Relaxed structures from a DFT study of Cl substituting for Al at the Σ3 (112)[1-10] symmetric tilt grain boundary in CsCl-type NiAl

They can include metastable forms and reference structures, such as a clean host or a free molecule. Learned potentials proposed many of the starting structures, and made any amorphous part.

A slab (Al87ClNi88), relaxed in r2SCAN with the first 24 atoms held:
176
Lattice="8.0999 4.9602 0 -8.0999 4.9602 0 0 0 37.57" pbc="T T F"
Al -3.037 2.486 18.064
Al 1.013 2.486 18.064
Ni -7.087 4.933 18.107
Ni -3.037 4.933 18.107
Ni 1.013 4.933 18.107
Ni 5.063 4.933 18.107
Al -3.037 7.446 18.064
Al 1.013 7.446 18.064
Al -1.012 0.849 19.371
Ni -5.062 3.335 19.375
Ni -1.012 3.335 19.375
Ni 3.038 3.335 19.375
Al -5.062 5.809 19.371
Al -1.012 5.809 19.371
Al 3.038 5.809 19.371
Ni -1.012 8.295 19.375
Ni -7.087 4.955 20.629
Ni -3.037 4.955 20.629
Ni 1.013 4.955 20.629
Ni 5.063 4.955 20.629
Al -3.037 2.508 20.678
Al 1.013 2.507 20.678
Al -3.037 7.468 20.678
Al 1.013 7.468 20.678
Al -3.039 4.102 6.502
Al 1.011 4.102 6.502
Al 5.061 4.102 6.502
Al 1.011 9.062 6.502
Ni 1.011 1.573 6.65
Ni -3.039 6.533 6.65
Ni 1.011 6.533 6.65
Ni 5.061 6.533 6.649
Al -1.014 2.478 7.5
Al 3.036 2.478 7.5
Al -1.014 7.439 7.5
Al 3.036 7.439 7.5
Ni -5.064 4.98 7.603
Ni -1.014 4.98 7.603
Ni 3.036 4.98 7.603
Ni 7.086 4.98 7.603
Al 1.012 0.806 8.839
Ni -3.038 3.286 8.804
Ni 1.012 3.286 8.804
Ni 5.062 3.286 8.804
Al -3.038 5.766 8.839
Al 1.012 5.766 8.839
Al 5.062 5.766 8.839
Ni 1.012 8.246 8.804
Ni -1.013 1.682 9.945
Al -5.063 4.145 9.934
Al -1.013 4.145 9.934
Al 3.037 4.145 9.934
Ni -5.063 6.642 9.945
Ni -1.013 6.642 9.945
Ni 3.037 6.642 9.945
Al -1.013 9.105 9.934
Al -3.038 2.471 11.134
Al 1.012 2.471 11.134
Ni -7.087 4.942 11.144
Ni -3.037 4.942 11.144
Ni 1.013 4.942 11.144
Ni 5.063 4.942 11.143
Al -3.038 7.432 11.134
Al 1.012 7.432 11.134
Al -1.012 0.829 12.291
Ni -5.062 3.302 12.278
Ni -1.012 3.302 12.278
Ni 3.038 3.302 12.278
Al -5.062 5.789 12.291
Al -1.012 5.789 12.291
Al 3.038 5.789 12.291
Ni -1.012 8.262 12.278
Ni 1.013 1.665 13.48
Al -3.037 4.139 13.465
Al 1.013 4.139 13.465
Al 5.063 4.139 13.465
Ni -3.037 6.624 13.48
Ni 1.013 6.625 13.48
Ni 5.063 6.625 13.48
Al 1.013 9.099 13.465
Al -1.012 2.483 14.644
Al 3.038 2.483 14.644
Ni -5.062 4.967 14.627
Ni -1.012 4.967 14.627
Ni 3.038 4.967 14.627
Ni 7.088 4.967 14.628
Al -1.012 7.443 14.644
Al 3.038 7.443 14.644
Al 1.013 0.83 15.806
Ni -3.037 3.326 15.788
Ni 1.013 3.326 15.789
Ni 5.063 3.326 15.788
Al -3.037 5.79 15.806
Al 1.013 5.79 15.806
Al 5.063 5.79 15.806
Ni 1.013 8.287 15.788
Ni -1.012 1.651 17.018
Al -5.062 4.141 16.985
Al -1.012 4.141 16.985
Al 3.038 4.141 16.985
Ni -5.062 6.611 17.018
Ni -1.012 6.611 17.018
Ni 3.038 6.611 17.018
Al -1.012 9.101 16.985
Ni -1.012 1.672 21.72
Ni -5.061 6.626 21.72
Ni -1.012 6.632 21.725
Ni 3.038 6.627 21.728
Al -5.063 4.157 21.756
Al -1.012 4.162 21.759
Al 3.038 4.159 21.755
Al -1.01 9.121 21.756
Al 1.013 0.85 22.93
Al -3.037 5.809 22.932
Al 1.011 5.813 22.939
Al 5.065 5.81 22.933
Ni -3.039 3.347 22.956
Ni 5.069 3.344 22.951
Ni 1.012 3.352 22.954
Ni 1.013 8.307 22.96
Al -1.013 2.504 24.087
Al 3.04 2.5 24.082
Ni -5.063 4.985 24.103
Ni -1.017 4.994 24.114
Ni 3.041 4.986 24.102
Ni 7.093 4.99 24.104
Al -1.011 7.464 24.097
Al 3.035 7.462 24.099
Ni 1.012 1.691 25.256
Al -3.041 4.16 25.291
Al 1.009 4.17 25.283
Al 5.073 4.16 25.276
Ni -3.038 6.638 25.266
Ni 5.065 6.643 25.27
Ni 1.004 6.653 25.287
Al 1.017 9.127 25.293
Al -1.006 0.844 26.433
Ni -1.015 3.304 26.432
Ni 3.043 3.314 26.41
Al -5.073 5.802 26.426
Al 3.042 5.808 26.426
Ni -0.998 8.271 26.449
Ni -5.067 3.31 26.457
Al -1.018 5.813 26.463
Al -3.033 2.504 27.638
Al 1.018 2.519 27.617
Ni -7.096 5.009 27.639
Ni -3.059 5.001 27.626
Ni 1.021 5.022 27.611
Ni 5.079 4.994 27.595
Al -3.025 7.466 27.614
Al 1.004 7.484 27.681
Al -1.006 4.143 28.704
Al 3.041 4.144 28.709
Ni -5.049 6.622 28.73
Ni -0.993 1.636 28.785
Al -5.089 4.134 28.758
Ni -1.013 6.64 28.835
Ni 3.044 6.618 28.751
Al -1.022 9.08 28.761
Ni 5.014 3.37 29.869
Al 1.081 0.906 30.018
Ni -3.032 3.371 29.956
Ni 1.03 3.366 29.95
Al 0.99 5.831 30.033
Al 5.072 5.806 30.039
Al -2.984 5.867 30.043
Ni 0.99 8.343 30.076
Ni -1.005 4.814 30.872
Ni -4.978 4.948 30.916
Ni 3.029 4.94 30.89
Ni 7.161 5.024 30.93
Al -1.002 2.483 31.057
Al 3.064 2.51 31.062
Al 3.1 7.437 31.052
Cl -0.044 8.531 32.242

A slab (Al87ClNi88), relaxed in r2SCAN with the first 24 atoms held:
176
Lattice="8.0999 4.9602 0 -8.0999 4.9602 0 0 0 37.57" pbc="T T F"
Al -3.037 2.486 18.064
Al 1.013 2.486 18.064
Ni -7.087 4.933 18.107
Ni -3.037 4.933 18.107
Ni 1.013 4.933 18.107
Ni 5.063 4.933 18.107
Al -3.037 7.446 18.064
Al 1.013 7.446 18.064
Al -1.012 0.849 19.371
Ni -5.062 3.335 19.375
Ni -1.012 3.335 19.375
Ni 3.038 3.335 19.375
Al -5.062 5.809 19.371
Al -1.012 5.809 19.371
Al 3.038 5.809 19.371
Ni -1.012 8.295 19.375
Ni -7.087 4.955 20.629
Ni -3.037 4.955 20.629
Ni 1.013 4.955 20.629
Ni 5.063 4.955 20.629
Al -3.037 2.508 20.678
Al 1.013 2.507 20.678
Al -3.037 7.468 20.678
Al 1.013 7.468 20.678
Al -3.039 4.103 6.503
Al 1.011 4.103 6.503
Al 5.061 4.103 6.503
Al 1.011 9.063 6.503
Ni 1.011 1.573 6.651
Ni -3.039 6.534 6.651
Ni 1.011 6.534 6.651
Ni 5.061 6.534 6.651
Al -1.013 2.479 7.501
Al 3.037 2.479 7.501
Al -1.014 7.439 7.501
Al 3.037 7.439 7.501
Ni -5.064 4.981 7.604
Ni -1.014 4.981 7.604
Ni 3.036 4.981 7.604
Ni 7.086 4.981 7.604
Al 1.012 0.806 8.839
Ni -3.038 3.287 8.804
Ni 1.012 3.286 8.805
Ni 5.062 3.286 8.804
Al -3.038 5.767 8.839
Al 1.012 5.767 8.839
Al 5.062 5.767 8.839
Ni 1.012 8.247 8.805
Ni -1.013 1.682 9.946
Al -5.063 4.146 9.935
Al -1.013 4.146 9.935
Al 3.037 4.146 9.935
Ni -5.062 6.642 9.946
Ni -1.012 6.642 9.946
Ni 3.038 6.642 9.945
Al -1.013 9.106 9.935
Al -3.037 2.472 11.135
Al 1.012 2.472 11.135
Ni -7.087 4.942 11.144
Ni -3.037 4.942 11.144
Ni 1.013 4.942 11.144
Ni 5.063 4.942 11.144
Al -3.037 7.432 11.135
Al 1.012 7.432 11.135
Al -1.012 0.829 12.292
Ni -5.062 3.302 12.278
Ni -1.012 3.302 12.279
Ni 3.038 3.303 12.278
Al -5.062 5.789 12.292
Al -1.012 5.789 12.292
Al 3.038 5.789 12.292
Ni -1.012 8.263 12.279
Ni 1.013 1.665 13.48
Al -3.037 4.14 13.465
Al 1.013 4.14 13.465
Al 5.063 4.14 13.465
Ni -3.037 6.625 13.48
Ni 1.013 6.625 13.48
Ni 5.063 6.625 13.48
Al 1.013 9.1 13.465
Al -1.012 2.484 14.644
Al 3.038 2.484 14.644
Ni -5.062 4.968 14.628
Ni -1.012 4.968 14.628
Ni 3.038 4.968 14.628
Ni 7.088 4.968 14.628
Al -1.012 7.444 14.645
Al 3.038 7.444 14.644
Al 1.013 0.831 15.806
Ni -3.037 3.327 15.789
Ni 1.013 3.327 15.789
Ni 5.063 3.327 15.789
Al -3.037 5.791 15.806
Al 1.013 5.791 15.806
Al 5.063 5.791 15.806
Ni 1.013 8.287 15.789
Ni -1.012 1.651 17.018
Al -5.062 4.141 16.985
Al -1.012 4.141 16.985
Al 3.038 4.141 16.985
Ni -5.062 6.612 17.019
Ni -1.012 6.612 17.018
Ni 3.038 6.612 17.019
Al -1.012 9.101 16.985
Ni -1.012 1.675 21.718
Ni -5.061 6.624 21.722
Ni -1.012 6.635 21.725
Ni 3.038 6.625 21.722
Al -5.063 4.157 21.754
Al -1.012 4.165 21.76
Al 3.039 4.157 21.754
Al -1.012 9.123 21.759
Al 1.01 0.849 22.931
Al -3.034 5.811 22.935
Al 1.01 5.811 22.935
Al 5.066 5.809 22.931
Ni -3.037 3.347 22.955
Ni 1.013 3.347 22.955
Ni 5.067 3.347 22.955
Ni 1.009 8.306 22.956
Al -1.012 2.505 24.09
Al 3.041 2.495 24.085
Ni -5.064 4.98 24.097
Ni -1.012 4.997 24.12
Ni 3.039 4.98 24.097
Ni 7.088 4.995 24.115
Al -1.012 7.468 24.107
Al 3.036 7.455 24.084
Ni 1.009 1.685 25.263
Al -3.036 4.165 25.284
Al 1.012 4.165 25.284
Al 5.068 4.161 25.283
Ni -3.033 6.643 25.278
Ni 1.009 6.643 25.278
Ni 5.067 6.645 25.264
Al 1.008 9.121 25.284
Ni -5.062 3.301 26.418
Ni -1.012 3.319 26.432
Ni 3.039 3.301 26.418
Al -5.067 5.798 26.42
Al 3.042 5.798 26.42
Al -1.012 0.857 26.456
Al -1.013 5.828 26.466
Ni -1.012 8.292 26.48
Al -3.033 2.509 27.625
Al 1.007 2.509 27.625
Ni -7.094 5.006 27.607
Ni -3.045 5.004 27.619
Ni 1.019 5.004 27.619
Ni 5.069 5.005 27.607
Al -3.029 7.47 27.635
Al 1.004 7.47 27.636
Al -5.061 4.13 28.72
Al 3.035 4.13 28.719
Al -1.013 4.161 28.705
Ni -5.067 6.607 28.731
Ni 3.04 6.607 28.731
Ni -1.013 1.694 28.827
Al -1.013 9.098 28.816
Ni -1.013 6.66 28.862
Ni 5.018 3.357 29.907
Ni 1.055 8.317 29.908
Al 1.023 0.845 30.019
Ni -3.019 3.349 29.951
Ni 0.992 3.349 29.952
Al -3.022 5.843 30.05
Al 5.051 5.805 30.019
Al 0.996 5.843 30.05
Ni -1.013 4.847 30.857
Ni -5.051 4.921 30.895
Ni 3.024 4.921 30.894
Al 3.023 2.491 31.046
Ni 7.087 4.987 30.991
Al 3.05 7.451 31.046
Al -1.013 2.518 31.163
Cl -1.013 1.194 32.979
